Relaxed point defects in Zn3MgS3Te (Pmn21)

Each is one defect in a periodic cell, named by the atoms that it adds and removes. Nearby atoms may have rearranged, and its site needn't be the most stable one. Unless it was free, the lattice is the bulk crystal's, which may come from another functional.

One S vacancy (Mg6S17Te6Zn18, charge +2), loosely relaxed in r2SCAN+rVV10:
47
Lattice="0 6.9353 -6.4273 7.9588 0 -6.4273 -7.9588 -6.9353 -6.4273" pbc="T T T"
Te 0.061 -1.056 -16.887
Zn -0.488 1.129 -15.811
S -0.081 -5.629 -13.67
S -2.02 -2.393 -13.686
Te 3.943 1.097 -13.705
S 2.042 -2.336 -13.637
S -0.022 1.315 -13.622
S 5.887 4.554 -13.624
Te -3.944 1.054 -13.454
Mg -0.019 -1.105 -13.143
Zn -1.93 -4.529 -12.81
Zn -3.988 -1.524 -12.815
Zn 1.876 2.41 -12.828
Zn -1.834 2.469 -12.734
S -2.015 -4.576 -10.454
S -3.945 -1.472 -10.478
S 4.026 -1.295 -10.463
S 1.983 2.375 -10.503
S 6.014 2.402 -10.483
Te -0.034 -1.073 -10.366
S -1.847 2.463 -10.425
S 3.999 5.615 -10.383
Mg -4.054 -5.865 -9.899
Mg -3.48 0.799 -9.939
Mg 4.022 1.129 -9.938
Zn 2.149 4.495 -9.559
Zn 5.892 4.536 -9.598
Zn -2.094 -2.479 -9.506
Zn -5.845 -2.383 -9.547
Zn 0.08 1.471 -9.545
Zn 2.163 -1.798 -9.328
S -2.039 -2.366 -7.203
S 2.028 -2.335 -7.153
Te 3.939 1.07 -7.155
S -0.009 1.329 -7.227
S 2.034 4.508 -7.23
Zn -6.096 -4.564 -7.01
Mg -0.003 5.818 -6.848
Mg -0.031 -1.051 -6.663
Zn -3.968 -1.374 -6.373
Zn -1.886 2.398 -6.384
Zn 4.001 -1.392 -6.27
Zn 1.841 2.385 -6.31
S 1.906 2.393 -3.962
Te 0.029 -1.081 -3.904
Zn -0.061 1.41 -3.171
Zn -2.091 -2.353 -3.072

One S vacancy (Mg6S17Te6Zn18, charge -2), relaxed in r2SCAN+rVV10:
47
Lattice="0 6.9353 -6.4273 7.9588 0 -6.4273 -7.9588 -6.9353 -6.4273" pbc="T T T"
Te 0.022 -1.222 -17.01
Zn 0.073 1.107 -15.4
S 0.088 -5.634 -13.684
S -1.947 -2.384 -13.681
S 1.991 -2.396 -13.695
S 5.863 4.542 -13.659
Mg 0.029 -0.776 -13.491
Te -3.706 1.171 -13.503
Te 3.657 1.21 -13.508
Zn -3.879 -1.362 -12.803
Zn 1.095 2.513 -12.757
Zn -1.743 -4.517 -12.713
Zn -1.3 2.569 -12.674
Te -0.007 -0.996 -10.562
S 3.946 -1.345 -10.488
S -1.801 -4.614 -10.381
S 1.849 -4.622 -10.41
S -3.974 -1.34 -10.448
S 5.996 2.319 -10.448
S 1.922 2.381 -10.392
S 3.999 5.608 -10.439
S -2.013 2.353 -10.316
Mg 3.932 1.057 -9.978
Mg -3.855 -5.848 -9.868
Mg -4.058 1.081 -9.87
Zn -5.856 -2.447 -9.606
Zn -2.057 -2.419 -9.637
Zn 2.049 -2.431 -9.646
Zn 2.166 4.494 -9.55
Zn 5.908 4.495 -9.604
Zn -0.023 1.431 -9.515
S -2.094 -2.276 -7.292
S 1.99 -2.323 -7.289
Te 4.034 1.112 -7.162
S -0.054 1.345 -7.171
S 2.121 4.557 -7.225
Mg 0.009 5.793 -6.886
Mg -0.043 -1.083 -6.746
Zn 3.918 -1.393 -6.369
Zn -4.051 -1.334 -6.44
Zn -2.021 2.369 -6.375
Zn -5.988 -4.552 -6.314
Zn 1.877 2.401 -6.342
S 2.005 2.298 -4.005
Te -0.008 -1.127 -3.925
Zn 0.013 1.395 -3.159
Zn -2.185 -2.435 -3.131

One S vacancy (Mg6S17Te6Zn18, charge +1, atomic moments summing to 0.3 μB), relaxed in r2SCAN+rVV10:
47
Lattice="0 6.9353 -6.4273 7.9588 0 -6.4273 -7.9588 -6.9353 -6.4273" pbc="T T T"
Te 0.053 -1.045 -16.826
Zn -0.115 1.37 -15.94
S -2.034 -2.378 -13.669
Te 3.953 1.089 -13.68
S 0.005 1.338 -13.651
S -0.038 -5.61 -13.646
S 2.046 -2.361 -13.637
S 5.918 4.545 -13.649
Te -3.942 1.065 -13.503
Mg -0.011 -1.083 -13.172
Zn -1.894 -4.513 -12.774
Zn -3.99 -1.478 -12.764
Zn 1.882 2.398 -12.766
Zn -1.821 2.456 -12.743
S 3.994 -1.35 -10.45
S 6.012 2.386 -10.457
S -1.953 -4.547 -10.427
S -3.967 -1.329 -10.439
Te 0.004 -1.105 -10.386
S -1.932 2.388 -10.427
S 1.947 2.363 -10.442
S 3.984 5.607 -10.412
Mg -4.007 1.107 -10.065
Mg -3.999 -5.858 -9.929
Mg 3.99 1.079 -9.934
Zn -5.819 -2.397 -9.561
Zn 2.133 4.504 -9.553
Zn 5.868 4.538 -9.582
Zn -2.11 -2.399 -9.545
Zn 2.13 -2.269 -9.487
Zn 0.008 1.416 -9.549
S -2.028 -2.369 -7.219
S 2.046 -2.381 -7.198
S -0.003 1.323 -7.222
S 2.04 4.535 -7.219
Te 3.971 1.068 -7.142
Mg 0.002 5.833 -6.783
Zn -6.084 -4.553 -6.653
Mg 0.002 -1.073 -6.711
Zn -3.959 -1.39 -6.36
Zn -1.885 2.391 -6.372
Zn 4 -1.421 -6.317
Zn 1.854 2.394 -6.33
S 1.929 2.385 -3.985
Te 0.023 -1.086 -3.929
Zn -2.087 -2.401 -3.123
Zn -0.027 1.409 -3.15

One S vacancy (Mg6S17Te6Zn18, charge -1, atomic moments summing to 0.5 μB), relaxed in r2SCAN+rVV10:
47
Lattice="0 6.9353 -6.4273 7.9588 0 -6.4273 -7.9588 -6.9353 -6.4273" pbc="T T T"
Te 0.007 -1.116 -16.823
Zn 0.05 1.304 -15.502
S 0.072 -5.63 -13.654
S -1.974 -2.4 -13.652
S 2.019 -2.397 -13.661
S 5.878 4.562 -13.652
Te -3.743 1.141 -13.514
Te 3.724 1.161 -13.549
Mg 0.024 -0.87 -13.45
Zn 1.201 2.398 -12.88
Zn -3.916 -1.389 -12.797
Zn -1.33 2.44 -12.81
Zn -1.781 -4.546 -12.708
Te 0 -1.007 -10.552
S 3.962 -1.337 -10.475
S 1.897 2.388 -10.478
S -1.832 -4.611 -10.36
S 1.875 -4.608 -10.386
S -3.976 -1.341 -10.444
S 5.999 2.344 -10.443
S -1.949 2.383 -10.422
S 3.98 5.602 -10.427
Mg 3.923 1.079 -9.991
Mg -3.91 -5.852 -9.88
Mg -3.99 1.092 -9.923
Zn -5.835 -2.44 -9.567
Zn -2.058 -2.404 -9.626
Zn 2.069 -2.407 -9.627
Zn 2.116 4.501 -9.567
Zn 5.859 4.493 -9.569
Zn -0.01 1.437 -9.532
S 1.97 -2.369 -7.277
S -2.033 -2.34 -7.281
Te 4.004 1.089 -7.163
S -0.055 1.361 -7.197
S 2.072 4.563 -7.218
Mg -0.003 5.824 -6.762
Mg -0.027 -1.055 -6.747
Zn -3.99 -1.38 -6.415
Zn 3.905 -1.427 -6.352
Zn -1.995 2.397 -6.367
Zn -6.013 -4.552 -6.304
Zn 1.869 2.402 -6.34
S 1.975 2.336 -3.999
Te -0.007 -1.087 -3.941
Zn -2.141 -2.416 -3.144
Zn 0.005 1.408 -3.138

One Te vacancy (Mg6S18Te5Zn18, charge +2), loosely relaxed in r2SCAN+rVV10:
47
Lattice="0 6.9353 -6.4273 7.9588 0 -6.4273 -7.9588 -6.9353 -6.4273" pbc="T T T"
Te 0.001 -1.066 -16.773
Zn 0.014 1.447 -15.917
Mg 0 -1.094 -13.794
S 5.919 4.546 -13.666
S -0.005 -5.609 -13.645
S -2.04 -2.387 -13.619
S 2.052 -2.386 -13.631
Te -3.975 1.076 -13.608
Te 3.98 1.095 -13.597
S 0.006 1.324 -13.587
Zn -1.875 -4.542 -12.802
Zn -3.998 -1.422 -12.816
Zn -1.883 2.394 -12.791
Zn 1.878 2.408 -12.773
S 1.925 -4.569 -10.462
S -3.96 -1.334 -10.467
S 3.945 -1.29 -10.466
S -1.969 2.399 -10.452
S -1.898 -4.571 -10.447
S 1.954 2.37 -10.448
S 6.035 2.369 -10.443
S 3.993 5.569 -10.432
Mg -3.969 -5.893 -9.984
Mg -3.981 1.06 -9.945
Mg 4.004 1.107 -9.896
Zn -5.832 -2.424 -9.563
Zn 2.137 4.534 -9.544
Zn 5.831 4.482 -9.542
Zn -2.495 -2.677 -9.419
Zn 2.509 -2.667 -9.422
Zn -0.008 1.907 -9.441
S 0.001 1.32 -7.263
S -2.014 -2.371 -7.241
S 2.031 -2.368 -7.242
S 2.018 4.547 -7.218
Te 3.969 1.067 -7.131
Mg -0.011 5.857 -6.765
Mg 0.007 -1.067 -6.712
Zn -6.09 -4.551 -6.392
Zn -3.979 -1.393 -6.374
Zn 4 -1.422 -6.327
Zn -1.867 2.41 -6.345
Zn 1.87 2.407 -6.332
S 1.958 2.377 -4.006
Te 0.015 -1.072 -3.941
Zn -2.119 -2.348 -3.148
Zn 0.015 1.439 -3.119

One Te vacancy (Mg6S18Te5Zn18, charge -2), relaxed in r2SCAN+rVV10:
47
Lattice="0 6.9353 -6.4273 7.9588 0 -6.4273 -7.9588 -6.9353 -6.4273" pbc="T T T"
Te 0.084 -1.164 -16.84
Zn -0.029 1.327 -15.979
S 0.024 -5.627 -13.661
Te -3.935 1.046 -13.655
S 5.889 4.556 -13.666
S -1.908 -2.388 -13.578
S -0.002 1.136 -13.569
Te 3.964 1.115 -13.609
Zn -1.824 2.437 -12.877
Zn -3.88 -1.419 -12.754
Zn 1.783 2.436 -12.769
Zn -1.815 -4.566 -12.663
Mg 0.14 -1.234 -12.608
S 1.893 -4.593 -10.453
S 3.82 -1.327 -10.482
S -2.006 2.48 -10.528
S -1.892 -4.536 -10.382
S -3.815 -1.292 -10.432
S 1.747 2.196 -10.418
S 5.992 2.347 -10.405
S 3.973 5.49 -10.439
Zn 1.367 -2.172 -10.319
Mg -3.865 -5.905 -10.035
Mg -3.994 1.132 -10.01
Mg 3.887 1.056 -9.988
Zn -5.679 -2.407 -9.555
Zn 2.089 4.346 -9.578
Zn -1.488 -1.232 -9.512
Zn -0.469 0.977 -9.465
Zn 5.926 4.52 -9.517
S 1.953 -2.398 -7.341
S -1.935 -2.33 -7.312
S -5.847 -2.409 -7.231
Te 4.014 1.055 -7.152
S 2.114 4.547 -7.227
S 0.034 1.365 -7.136
Mg 0.018 5.815 -6.79
Mg 0.044 -1.059 -6.656
Zn 3.861 -1.49 -6.39
Zn -3.876 -1.41 -6.372
Zn -6.044 -4.582 -6.345
Zn -1.872 2.411 -6.334
Zn 1.919 2.418 -6.321
S 2.014 2.359 -3.989
Te -0.008 -1.107 -3.868
Zn -2.264 -2.356 -3.166
Zn 0.034 1.425 -3.141

One Te vacancy (Mg6S18Te5Zn18, charge +1, atomic moments summing to 0.3 μB), relaxed in r2SCAN+rVV10:
47
Lattice="0 6.9353 -6.4273 7.9588 0 -6.4273 -7.9588 -6.9353 -6.4273" pbc="T T T"
Te 0.035 -1.081 -16.762
Zn -0.002 1.45 -15.96
S -0.009 -5.619 -13.652
Mg 0.005 -1.103 -13.673
S 5.915 4.543 -13.66
S -2.046 -2.39 -13.635
S 2.059 -2.397 -13.633
Te -3.985 1.076 -13.6
Te 3.97 1.089 -13.601
S -0.002 1.32 -13.61
Zn -1.858 -4.534 -12.768
Zn -3.986 -1.411 -12.775
Zn -1.886 2.4 -12.797
Zn 1.867 2.401 -12.773
S -1.961 2.362 -10.451
S -1.907 -4.52 -10.433
S 1.923 -4.548 -10.445
S -3.878 -1.356 -10.436
S 3.891 -1.324 -10.444
S 1.932 2.348 -10.439
S 6.021 2.362 -10.443
S 3.983 5.581 -10.425
Mg -3.952 -5.857 -9.975
Mg -3.997 1.055 -9.963
Mg 3.989 1.076 -9.92
Zn -5.752 -2.436 -9.559
Zn -1.975 -2.376 -9.556
Zn 2.11 4.525 -9.55
Zn 5.843 4.496 -9.56
Zn 2.12 -2.467 -9.505
Zn -0.021 1.7 -9.458
S -2.035 -2.379 -7.234
S 2.024 -2.375 -7.217
S 0 1.306 -7.226
S 2.032 4.547 -7.213
Te 3.98 1.068 -7.136
Mg -0.008 5.845 -6.75
Mg -0.015 -1.102 -6.748
Zn -6.109 -4.553 -6.357
Zn -3.972 -1.399 -6.356
Zn 3.984 -1.432 -6.33
Zn -1.877 2.402 -6.35
Zn 1.87 2.405 -6.333
Te -0.02 -1.092 -3.95
S 1.951 2.366 -4.005
Zn -2.161 -2.391 -3.147
Zn 0.006 1.41 -3.13

One Te vacancy (Mg6S18Te5Zn18, charge -1, atomic moments summing to 0.5 μB), relaxed in r2SCAN+rVV10:
47
Lattice="0 6.9353 -6.4273 7.9588 0 -6.4273 -7.9588 -6.9353 -6.4273" pbc="T T T"
Te 0.054 -1.127 -16.839
Zn -0.07 1.349 -15.982
S 0.002 -5.612 -13.656
Te -3.968 1.072 -13.655
S 5.894 4.54 -13.673
S -1.948 -2.351 -13.586
S 2.053 -2.365 -13.606
Te 3.957 1.115 -13.627
S -0.014 1.164 -13.582
Zn -1.845 2.443 -12.882
Zn 1.799 2.39 -12.783
Zn -1.823 -4.522 -12.68
Zn -3.939 -1.405 -12.746
Mg 0.062 -1.179 -12.663
S 3.849 -1.332 -10.472
S -1.995 2.416 -10.529
S 1.879 -4.589 -10.449
S -1.871 -4.404 -10.383
S -3.82 -1.309 -10.423
S 1.764 2.191 -10.434
S 6 2.359 -10.425
S 3.958 5.529 -10.438
Mg -3.868 -5.829 -10.044
Mg -4.007 1.102 -10.02
Mg 3.916 1.073 -9.966
Zn 1.737 -2.322 -9.798
Zn -1.407 -1.482 -9.657
Zn -0.344 0.937 -9.601
Zn 2.087 4.362 -9.574
Zn -5.724 -2.377 -9.544
Zn 5.902 4.532 -9.532
S 1.965 -2.395 -7.334
S -1.95 -2.32 -7.34
S -0.002 1.308 -7.231
S 2.08 4.534 -7.228
Te 4.008 1.063 -7.137
Mg 0.008 5.829 -6.791
Mg 0.015 -1.071 -6.635
Zn -6.077 -4.553 -6.354
Zn 3.917 -1.472 -6.376
Zn -3.9 -1.396 -6.396
Zn -1.874 2.393 -6.355
Zn 1.864 2.394 -6.346
S 1.979 2.387 -4.003
Te -0.012 -1.106 -3.87
Zn -2.218 -2.404 -3.164
Zn 0.023 1.432 -3.132

One Te vacancy (Mg6S18Te5Zn18, charge -3, atomic moments summing to 0.4 μB), relaxed in r2SCAN+rVV10:
47
Lattice="0 6.9353 -6.4273 7.9588 0 -6.4273 -7.9588 -6.9353 -6.4273" pbc="T T T"
Te 0.013 -1.174 -16.792
Zn -0.067 1.357 -15.994
S -0.008 -5.638 -13.681
S 5.877 4.581 -13.651
S -2.04 -2.41 -13.621
S 2.023 -2.392 -13.616
Te -3.951 1.049 -13.619
S -0.038 1.209 -13.618
Te 3.94 1.053 -13.549
Mg -0.013 -1.18 -12.785
Zn -1.841 2.481 -12.78
Zn -1.86 -4.57 -12.705
Zn -3.985 -1.411 -12.677
Zn 1.78 2.372 -12.729
S 1.955 -4.745 -10.456
S -1.906 -4.54 -10.434
S -3.844 -1.384 -10.409
S 3.793 -1.35 -10.412
S 1.766 2.295 -10.387
S 5.932 2.346 -10.381
S -2.056 2.482 -10.436
S 3.94 5.572 -10.421
Zn -0.186 -1.133 -10.126
Mg -3.882 -5.84 -9.987
Mg -3.931 0.971 -9.953
Mg 3.837 1.054 -9.972
Zn 1.715 -2.491 -9.776
Zn 2.022 4.471 -9.592
Zn -5.706 -2.373 -9.536
Zn -0.341 1.131 -9.514
Zn 5.834 4.515 -9.516
S -2.055 -2.398 -7.294
S 2.013 -2.459 -7.233
S 2.034 4.566 -7.233
Mg -0.049 -1.054 -7.124
Te 3.932 1.067 -7.147
S -0.038 1.441 -7.11
Mg -0.019 5.831 -6.727
Zn -6.071 -4.574 -6.351
Zn -3.903 -1.491 -6.315
Zn 3.885 -1.455 -6.346
Zn -1.938 2.43 -6.303
Zn 1.842 2.447 -6.279
Te -0.047 -1.09 -4.061
S 1.968 2.373 -3.953
Zn -2.218 -2.319 -3.168
Zn -0.009 1.368 -3.173

One Mg vacancy (Mg5S18Te6Zn18, charge -1, atomic moments summing to 0.6 μB), relaxed in r2SCAN+rVV10:
47
Lattice="0 6.9353 -6.4273 7.9588 0 -6.4273 -7.9588 -6.9353 -6.4273" pbc="T T T"
Te 0.015 -1.065 -16.811
Zn -0.001 1.436 -15.968
S -0.002 -5.618 -13.705
S -2.034 -2.376 -13.656
S 5.947 4.576 -13.717
S 2.011 -2.388 -13.645
Te 3.975 1.048 -13.553
Te -3.982 1.076 -13.61
S -0.003 1.319 -13.642
Mg -0.005 -1.075 -13.101
Zn -1.877 -4.533 -12.787
Zn -3.984 -1.408 -12.782
Zn -1.862 2.447 -12.778
Zn 1.874 2.445 -12.787
S 6.002 2.401 -10.467
S 4.006 5.615 -10.474
S 1.946 -4.55 -10.425
S -1.933 -4.528 -10.436
S 3.935 -1.351 -10.415
S -3.955 -1.339 -10.432
S -1.934 2.337 -10.42
S 1.911 2.355 -10.418
Te 0.006 -1.086 -10.345
Mg -3.968 -5.837 -9.989
Mg 3.968 1.074 -9.972
Mg -3.981 1.073 -9.909
Zn 2.136 4.525 -9.648
Zn 5.858 4.534 -9.567
Zn -5.821 -2.392 -9.55
Zn -2.072 -2.387 -9.424
Zn 2.085 -2.408 -9.416
Zn -0.006 1.366 -9.424
S 2.032 4.584 -7.291
Te 3.97 1.087 -7.169
S -1.997 -2.359 -7.122
S 1.978 -2.355 -7.126
S 0.001 1.25 -7.124
Mg 0.001 5.856 -6.741
Zn 3.938 -1.459 -6.414
Zn -1.821 2.401 -6.411
Zn 1.801 2.412 -6.405
Zn -6.097 -4.54 -6.34
Zn -3.951 -1.488 -6.34
Te -0.005 -1.075 -4.099
S 1.952 2.412 -4.042
Zn -2.13 -2.429 -3.207
Zn 0.001 1.437 -3.205

One Zn vacancy (Mg6S18Te6Zn17, charge -2), loosely relaxed in r2SCAN+rVV10:
47
Lattice="0 6.9353 -6.4273 7.9588 0 -6.4273 -7.9588 -6.9353 -6.4273" pbc="T T T"
Te 0.018 -0.897 -16.676
S -0.011 -5.607 -13.662
S -2.036 -2.386 -13.668
S 2.026 -2.392 -13.667
S -0.003 1.35 -13.654
Te -3.992 1.084 -13.6
Te 3.971 1.078 -13.575
S 5.956 4.571 -13.643
Mg -0.002 -1.012 -13.236
Zn -3.958 -1.399 -12.771
Zn -1.817 2.362 -12.781
Zn 1.785 2.372 -12.763
Zn -1.878 -4.502 -12.708
S -1.94 -4.593 -10.447
S 1.946 -4.596 -10.431
S -3.981 -1.32 -10.435
S 3.99 -1.329 -10.439
Te 0.009 -1.107 -10.382
S -1.94 2.384 -10.414
S 1.95 2.402 -10.41
S 6.024 2.391 -10.442
S 3.987 5.607 -10.436
Mg -3.929 -5.817 -9.972
Mg -4.016 1.11 -9.978
Mg 3.985 1.085 -9.994
Zn -2.123 -2.5 -9.611
Zn 2.129 -2.509 -9.595
Zn -5.922 -2.368 -9.617
Zn 0.003 1.387 -9.588
Zn 5.958 4.583 -9.611
Zn 2.125 4.55 -9.532
S -2.055 -2.403 -7.239
S 2.063 -2.399 -7.227
Te 3.974 1.075 -7.201
S -0.003 1.317 -7.232
S 2.02 4.568 -7.194
Mg -0.004 -1.121 -6.817
Mg 0.007 5.884 -6.553
Zn -3.991 -1.443 -6.363
Zn -1.872 2.404 -6.355
Zn -6.096 -4.517 -6.27
Zn 3.979 -1.415 -6.349
Zn 1.865 2.397 -6.347
Te 0.02 -1.076 -3.995
S 1.941 2.374 -4.02
Zn -2.085 -2.394 -3.14
Zn 0.006 1.414 -3.126

One Zn vacancy (Mg6S18Te6Zn17, charge -1, atomic moments summing to 0.6 μB), relaxed in r2SCAN+rVV10:
47
Lattice="0 6.9353 -6.4273 7.9588 0 -6.4273 -7.9588 -6.9353 -6.4273" pbc="T T T"
Te 0.02 -0.871 -16.732
S -0.008 -5.572 -13.677
S 0.007 1.307 -13.698
S -2.023 -2.364 -13.639
S 2.014 -2.383 -13.643
Te -3.98 1.084 -13.62
S 5.958 4.572 -13.639
Te 3.978 1.062 -13.543
Mg 0.006 -1.018 -13.116
Zn -3.964 -1.384 -12.775
Zn -1.795 2.334 -12.783
Zn 1.779 2.357 -12.765
Zn -1.892 -4.509 -12.724
S 1.933 -4.702 -10.455
S -1.905 -4.642 -10.46
S 3.954 5.66 -10.458
S 3.953 -1.374 -10.417
S -3.933 -1.331 -10.433
S -1.921 2.373 -10.419
S 1.948 2.41 -10.419
S 6.046 2.481 -10.431
Te 0.011 -1.124 -10.319
Mg -3.965 -5.766 -9.988
Mg 3.997 1.084 -10.027
Mg -3.968 1.085 -9.943
Zn -2.107 -2.553 -9.577
Zn 2.096 -2.587 -9.583
Zn -5.84 -2.328 -9.562
Zn 0.018 1.395 -9.566
Zn 2.104 4.569 -9.554
Zn 5.836 4.638 -9.535
S -2.055 -2.428 -7.221
S 2.057 -2.424 -7.229
Te 3.973 1.079 -7.216
S 0.002 1.323 -7.22
S 2.028 4.58 -7.209
Mg -0.005 -1.123 -6.831
Mg 0.014 5.919 -6.691
Zn 3.974 -1.415 -6.374
Zn -1.866 2.41 -6.351
Zn 1.871 2.41 -6.364
Zn -6.082 -4.536 -6.306
Zn -3.985 -1.467 -6.335
Te -0.007 -1.058 -4.007
S 1.905 2.452 -4.027
Zn -2.094 -2.404 -3.14
Zn -0.002 1.429 -3.139

One interstitial S atom (Mg6S19Te6Zn18, charge -2), loosely relaxed in r2SCAN+rVV10:
49
Lattice="0 6.9353 -6.4273 7.9588 0 -6.4273 -7.9588 -6.9353 -6.4273" pbc="T T T"
Te -0.285 -1.507 -16.475
Zn 0.357 1.36 -16.246
S -0.073 -5.532 -13.811
Te -3.828 1.098 -13.76
S 0.091 1.322 -13.778
Te 3.966 1.076 -13.706
S 2.062 -2.449 -13.614
S 5.993 4.64 -13.621
S -2.222 -2.394 -13.503
Mg -0.05 -1.134 -13.422
Zn 1.882 2.42 -12.854
Zn -1.851 -4.521 -12.781
Zn -1.765 2.376 -12.836
Zn -4.177 -1.304 -12.656
S -6.161 0.275 -11.446
S -1.748 -4.674 -10.476
S 4.054 -1.185 -10.464
Te -0.042 -0.965 -10.488
S 5.882 2.267 -10.521
S -2.081 2.401 -10.485
S 1.855 2.411 -10.486
S 3.929 5.546 -10.407
S 2.077 -3.997 -10.273
S -3.887 -1.509 -10.333
Mg -3.86 -5.891 -10.073
Mg -4.233 1.054 -10.119
Mg 3.861 1.129 -9.934
Zn -1.985 -2.53 -9.597
Zn -0.14 1.471 -9.631
Zn 2.019 4.55 -9.565
Zn -5.838 -2.514 -9.529
Zn 2.131 -1.965 -9.44
Zn 5.585 4.258 -9.365
S -0.052 1.361 -7.279
S -2.001 -2.391 -7.242
S 1.959 4.525 -7.247
S 2.036 -2.274 -7.136
Te 3.952 1.069 -7.144
Mg -0.037 -1.034 -6.751
Zn -3.986 -1.417 -6.381
Zn 1.83 2.398 -6.369
Zn -1.938 2.455 -6.422
Mg 0.125 6.012 -6.398
Zn 4.023 -1.425 -6.3
Zn -6.036 -4.639 -6.231
S 1.969 2.275 -4.053
Te -0.055 -1.088 -3.986
Zn -0.07 1.421 -3.23
Zn -2.138 -2.393 -3.113

One interstitial S atom (Mg6S19Te6Zn18, charge -1, atomic moments summing to 0.6 μB), loosely relaxed in r2SCAN+rVV10:
49
Lattice="0 6.9353 -6.4273 7.9588 0 -6.4273 -7.9588 -6.9353 -6.4273" pbc="T T T"
Te -0.162 -1.716 -16.499
Zn 0.297 1.665 -16.131
S -0.032 -5.522 -13.767
S 0.049 1.345 -13.794
Te 3.963 1.09 -13.741
S -2.16 -2.433 -13.552
Te -3.961 1.051 -13.573
S 5.977 4.646 -13.633
Mg -0.005 -1.125 -13.5
Zn 1.884 2.419 -12.877
Zn -1.875 -4.574 -12.769
Zn -1.823 2.379 -12.814
Zn -4.086 -1.445 -12.668
S -6.51 0.213 -11.126
Te -0.03 -0.957 -10.557
S 4.088 -1.152 -10.485
S 5.92 2.277 -10.533
S -2.077 2.399 -10.471
S 1.854 2.432 -10.505
S -1.818 -4.641 -10.448
S 2.126 -3.967 -10.376
S -3.888 -1.491 -10.36
S 3.931 5.562 -10.418
Mg -4.252 1.031 -10.146
Mg 3.875 1.158 -9.973
Mg -3.859 -5.92 -9.913
Zn -1.965 -2.473 -9.601
Zn -0.123 1.471 -9.636
Zn 2.009 4.563 -9.557
Zn -5.711 -2.644 -9.518
Zn 2.153 -1.916 -9.515
Zn 5.51 4.241 -9.391
S -1.978 -2.398 -7.253
S -0.04 1.357 -7.28
S -5.828 -2.399 -7.212
S 2.038 -2.288 -7.203
Te 3.954 1.064 -7.198
S 1.968 4.539 -7.218
Mg -0.014 -1.039 -6.744
Zn -1.931 2.454 -6.451
Zn -3.916 -1.385 -6.388
Zn 1.843 2.38 -6.372
Mg 0.077 5.985 -6.445
Zn 3.994 -1.409 -6.332
Zn -6.106 -4.532 -6.24
S 2.016 2.185 -4.053
Te -0.056 -1.074 -3.99
Zn -0.042 1.427 -3.2
Zn -2.14 -2.395 -3.124

One interstitial Te atom (Mg6S18Te7Zn18, charge -2), loosely relaxed in r2SCAN+rVV10:
49
Lattice="0 6.9353 -6.4273 7.9588 0 -6.4273 -7.9588 -6.9353 -6.4273" pbc="T T T"
Te -0.023 -1.096 -16.928
Zn -0.136 1.29 -16.011
Te 3.656 1.209 -14.033
S 2.018 -2.375 -13.736
S -0.127 1.234 -13.677
S -0.088 -5.656 -13.641
S -2.054 -2.369 -13.547
Te -4.121 1.043 -13.523
S 5.841 4.373 -13.539
Mg 0.024 -1.139 -13.14
Zn -1.957 -4.588 -12.792
Zn -1.945 2.354 -12.803
Zn 1.742 2.354 -12.772
Zn -4.018 -1.468 -12.725
S -2.064 -4.643 -10.454
S 1.682 -4.64 -10.53
S -1.855 2.229 -10.486
S 2.096 2.226 -10.477
S -4.07 -1.368 -10.436
Te -0.11 -1.178 -10.386
S 3.954 5.602 -10.395
Te 3.684 -1.675 -10.297
Mg -4.098 1.122 -10.302
S 6.065 2.671 -10.258
Mg 4.268 1.026 -10.056
Mg -4.083 -5.894 -9.912
Zn -2.21 -2.476 -9.638
Zn -5.949 -2.45 -9.61
Zn 0.131 1.299 -9.636
Zn -2.057 4.31 -9.451
Zn 2.248 4.318 -9.468
Zn 5.87 4.718 -9.426
Zn 1.703 -2.699 -9.237
S -2.09 -2.531 -7.357
S 0.082 1.333 -7.353
Te 3.976 0.953 -7.194
S 2.077 4.432 -7.141
S 1.733 -2.35 -6.964
Mg -0.054 5.732 -6.925
Zn -3.852 -1.19 -6.484
Mg -0.333 -0.975 -6.459
Zn -6.274 -4.442 -6.395
Zn -1.97 2.144 -6.374
Zn 3.881 -1.543 -6.333
Zn 1.888 2.277 -6.332
S -2.187 0.11 -5.338
S 1.867 2.305 -4.001
Te 0.148 -1.267 -3.62
Zn -0.127 1.391 -3.126

One interstitial Te atom (Mg6S18Te7Zn18, charge -1, atomic moments summing to 0.6 μB), loosely relaxed in r2SCAN+rVV10:
49
Lattice="0 6.9353 -6.4273 7.9588 0 -6.4273 -7.9588 -6.9353 -6.4273" pbc="T T T"
Te 0.022 -1.067 -16.829
Zn -0.059 1.351 -15.932
Te 3.117 0.689 -13.969
S 1.788 -2.679 -13.745
S -0.074 -5.782 -13.6
S -2.036 -2.405 -13.551
S -0.23 1.298 -13.615
S 5.795 4.423 -13.562
Te -4.099 0.978 -13.514
Mg 0.022 -1.098 -13.147
Zn -1.896 -4.607 -12.778
Zn -4.01 -1.519 -12.745
Zn -2.032 2.343 -12.698
Zn 1.655 2.433 -12.734
S 2.065 2.332 -10.468
S -1.973 -4.635 -10.446
S 1.825 -4.627 -10.417
Te 3.781 -1.524 -10.355
S -4.047 -1.439 -10.447
Te -0.103 -1.145 -10.364
S -1.885 2.233 -10.367
S 3.988 5.583 -10.416
Mg 4.289 1.188 -10.246
S 6.289 2.617 -10.241
Mg -4.018 1.02 -10.117
Mg -3.961 -5.912 -9.883
Zn -5.917 -2.513 -9.612
Zn -2.183 -2.499 -9.596
Zn 0.15 1.331 -9.587
Zn -2.034 4.349 -9.458
Zn 2.15 4.464 -9.549
Zn 5.899 4.686 -9.424
Zn 1.784 -2.593 -9.29
S -2.211 -2.552 -7.286
Te 4.078 0.981 -7.306
S 0.249 1.374 -7.29
S 2.035 4.483 -7.215
S 1.714 -2.317 -7.018
Mg -0.088 5.691 -6.772
Mg -0.518 -0.872 -6.574
Zn -4.229 -1.696 -6.503
Zn 2.093 2.32 -6.371
Zn -6.246 -4.7 -6.277
Zn 3.811 -1.458 -6.343
Zn -1.486 2.48 -6.181
S -2.579 0.547 -5.973
S 2.003 2.269 -4.039
Te 0.015 -1.148 -3.829
Zn 0.085 1.37 -3.043
